Relaxed surfaces of CdSnP2 (I-42d)

Miller indices refer to the conventional cell with roughly a = 5.9 Å, c = 11.6 Å. A slab's termination, or an adsorbate's site, needn't be the most stable one. Unless it was free, the lattice is the bulk crystal's, which may come from another functional.

A (110) slab with CO added as an adsorbate (1 C, 4 Cd, 1 O, 8 P and 4 Sn atoms), relaxed in RPBE with the first 8 atoms held:
18
Lattice="7.2987 0 0 -2.2942 6.9288 0 0 0 20.8593" pbc="T T F"
P 2.602 6.113 5.593
P -0.02 2.538 5.879
Cd 2.313 3.683 6.377
Sn 7.016 0.067 6.47
Cd 1.532 6.865 7.9
Sn -1.065 3.392 8.056
P -0.96 5.976 8.137
P 3.8 2.552 8.172
P 0.205 2.558 10.174
Cd 4.899 6.889 10.18
P 2.49 5.998 10.264
Sn 2.666 3.424 10.354
Cd 5.843 3.325 11.954
P -0.759 5.947 12.256
P 3.548 2.532 12.582
Sn 1.861 6.862 12.721
C -1.492 6.367 13.71
O -1.97 6.669 14.735

A (110) slab with CO added as an adsorbate (1 C, 4 Cd, 1 O, 8 P and 4 Sn atoms), relaxed in RPBE with the first 8 atoms held:
18
Lattice="7.2987 0 0 -2.2942 6.9288 0 0 0 20.8593" pbc="T T F"
P 2.602 6.113 5.593
P -0.02 2.538 5.879
Cd 2.313 3.683 6.377
Sn 7.016 0.067 6.47
Cd 1.532 6.865 7.9
Sn -1.065 3.392 8.056
P -0.96 5.976 8.137
P 3.8 2.552 8.172
P 0.148 2.55 10.184
P 2.689 5.972 10.223
Sn 2.581 3.389 10.3
Cd -2.117 6.862 10.457
Sn 3.362 0.062 11.881
Cd 5.98 3.655 12.016
P 3.625 2.531 12.473
P -1.047 6.103 12.76
C -0.045 2.476 14.781
O 0.354 2.322 15.837

A (110) slab (4 Cd, 8 P and 4 Sn atoms), relaxed in RPBE with the first 8 atoms held:
16
Lattice="7.2987 0 0 -2.2942 6.9288 0 0 0 20.8593" pbc="T T F"
P 2.602 6.113 5.593
P -0.02 2.538 5.879
Cd 2.313 3.683 6.377
Sn 7.016 0.067 6.47
Cd 1.532 6.865 7.9
Sn -1.065 3.392 8.056
P -0.96 5.976 8.137
P 3.8 2.552 8.172
P 0.148 2.562 10.191
P 2.696 5.981 10.228
Sn 2.584 3.396 10.3
Cd -2.1 6.871 10.473
Sn 3.376 0.071 11.896
Cd 5.957 3.691 11.992
P 3.624 2.544 12.48
P -1.033 6.114 12.785
